Relaxed structures: R-3m RbTmS2(0001) on I-42d CaGeN2(110)

4 cells of RbTmS2(0001) on 2 of CaGeN2(110), with [1-100] along [001]; the film is strained by +2.5% and −3.5% in the plane and +0.2% along its normal. The learned potential PET-MAD placed the film on the substrate, for up to three pairs of terminations. DFT then relaxed up to 6 Å on each side of the interface, with the rest of the substrate held and the rest of the film rigid, and the same atoms of each slab alone.

The interface (20 Ca, 20 Ge, 40 N, 12 Rb, 24 S and 12 Tm atoms), relaxed in r2SCAN+rVV10:
128
Lattice="4.7829 5.2024 0 -5.6585 5.2024 0 0 0 56" pbc="T T F"
N -1.211 5.138 6.704
N 4.01 5.138 6.704
Ca -0.342 2.442 6.83
Ca -0.779 7.644 6.83
Ge -2.823 5.354 7.34
Ge 2.398 5.353 7.34
N -3.797 6.898 7.434
N 1.424 6.898 7.434
N -3.385 4.334 8.735
N 1.835 4.334 8.735
Ca -5.529 5.261 8.931
Ca -0.309 5.261 8.931
Ge 2.38 2.594 8.992
Ge 1.943 7.796 8.992
N -1.043 2.167 9.229
N -1.481 7.369 9.229
N 1.563 2.141 10.593
N 1.125 7.343 10.593
Ge -0.22 2.609 10.863
Ca -2.995 5.225 10.916
Ca 2.226 5.225 10.916
Ge -0.658 7.811 10.863
N -0.801 4.347 11.175
N -1.239 9.55 11.175
N -0.593 1.745 12.486
N -1.031 6.947 12.486
Ge 0 0 12.79
Ca -2.829 2.601 12.79
Ca 2.391 2.601 12.79
Ge -0.438 5.202 12.79
N -3.87 4.758 13.095
N 1.351 4.758 13.095
N -1.26 4.758 14.408
N 3.961 4.758 14.408
Ca -0.219 2.601 14.712
Ge -3.048 5.202 14.712
Ge 2.173 5.202 14.712
Ca -0.657 7.803 14.712
N -3.641 6.947 15.016
N 1.58 6.947 15.016
N -3.422 4.346 16.329
N 1.799 4.346 16.329
Ca 0 0 16.633
Ge -2.829 2.601 16.633
Ge 2.391 2.601 16.633
Ca -0.438 5.202 16.633
N -1.041 2.157 16.938
N -1.479 7.359 16.938
N 1.57 2.157 18.251
N 1.132 7.359 18.251
Ge -0.219 2.601 18.555
Ca -3.048 5.202 18.555
Ca 2.173 5.202 18.555
Ge -0.657 7.803 18.555
N -0.812 4.346 18.859
N -1.249 9.549 18.859
N -0.582 1.764 20.173
N -0.981 6.969 20.211
Ca -3.133 7.929 20.406
Ge -0.018 0.028 20.451
Ge -0.442 5.199 20.485
Ca 1.962 7.75 20.481
N -3.921 4.693 20.771
N 1.367 4.846 20.764
N -1.296 4.594 22.034
N 3.936 4.858 22.077
Ge -3.042 5.197 22.323
Ge 2.181 5.176 22.401
Ca -0.093 2.385 22.534
N -3.402 6.99 22.516
Ca -0.453 8.227 22.531
N 1.492 6.859 22.808
N 1.692 4.191 23.946
N -3.672 4.354 23.878
Ge -2.631 2.873 23.988
Ge -2.955 7.91 23.982
Ca -0.362 5.229 24.146
N -1.054 2.95 24.693
N -1.601 7.371 24.983
Rb 0.598 2.066 26.463
Rb -2.422 4.805 26.547
Ca -1.299 8.536 26.893
S 3.794 5.576 28.69
S 0.875 8.24 28.709
S -0.031 4.358 28.76
S -2.804 7.02 28.77
Tm -1.593 2.639 30.125
Tm 2.181 3.965 30.209
Tm -4.458 5.218 30.229
Tm -0.613 6.513 30.23
S 0.606 2.216 31.634
S -2.215 4.798 31.638
S 1.628 6.154 31.65
S -1.228 8.731 31.68
Rb 0.049 4.439 34.013
Rb 3.855 5.74 34.013
Rb -2.78 7.041 34.013
Rb 1.026 8.341 34.013
S -1.561 2.688 36.362
S 2.245 3.988 36.362
S -4.39 5.289 36.362
S -0.584 6.59 36.362
Tm 0.665 2.272 37.823
Tm -2.164 4.873 37.823
Tm 1.642 6.173 37.823
Tm -1.187 8.774 37.823
S 0.062 4.455 39.285
S 3.868 5.755 39.285
S -2.768 7.056 39.285
S 1.038 8.357 39.285
Rb -1.545 2.705 41.632
Rb 2.261 4.006 41.632
Rb -4.375 5.306 41.632
Rb -0.569 6.607 41.632
S 0.691 2.3 43.956
S -2.139 4.901 43.956
S 1.69 6.226 43.957
S -1.139 8.827 43.957
Tm 0.116 4.511 45.446
Tm -2.713 7.113 45.446
Tm 3.895 5.783 45.504
Tm 1.066 8.384 45.504
S -1.463 2.796 46.985
S 2.33 4.084 46.965
S -4.293 5.397 46.985
S -0.499 6.686 46.965
Rb 0.799 2.413 49.05
Rb -2.03 5.014 49.05

The strained slab of R-3m RbTmS2(0001) alone (12 Rb, 24 S and 12 Tm atoms), relaxed in r2SCAN+rVV10:
48
Lattice="4.7829 5.2024 0 -5.6585 5.2024 0 0 0 35.84" pbc="T T F"
Rb 0.644 2.76 6.809
Rb -2.185 5.361 6.809
S -0.896 1.085 8.842
S -3.725 3.686 8.842
S 0.076 4.981 8.828
S -2.753 7.582 8.828
Tm -1.514 3.252 10.321
Tm 2.327 4.59 10.27
Tm -4.343 5.853 10.321
Tm -0.502 7.191 10.27
S 0.742 2.866 11.756
S -2.088 5.467 11.756
S 1.698 6.745 11.758
S -1.131 9.347 11.758
Rb -0.823 1.165 14.112
Rb -3.652 3.766 14.112
Rb 0.154 5.066 14.112
Rb -2.675 7.668 14.112
S -1.456 3.315 16.462
S 2.35 4.615 16.462
S -4.285 5.916 16.462
S -0.479 7.217 16.462
Tm 0.771 2.898 17.922
Tm -2.058 5.5 17.922
Tm 1.748 6.8 17.922
Tm -1.082 9.401 17.922
S -0.81 1.18 19.384
S -3.639 3.781 19.384
S 0.167 5.082 19.384
S -2.662 7.683 19.384
Rb -1.44 3.332 21.732
Rb 2.366 4.633 21.732
Rb -4.269 5.934 21.732
Rb -0.463 7.234 21.732
S 0.796 2.927 24.056
S -2.033 5.528 24.056
S 1.795 6.853 24.057
S -1.034 9.454 24.057
Tm 0.221 5.138 25.545
Tm -2.608 7.74 25.545
Tm -0.783 1.207 25.603
Tm -3.612 3.808 25.603
S -1.358 3.423 27.084
S 2.435 4.711 27.064
S -4.187 6.024 27.084
S -0.394 7.312 27.064
Rb 0.904 3.04 29.149
Rb -1.925 5.641 29.149
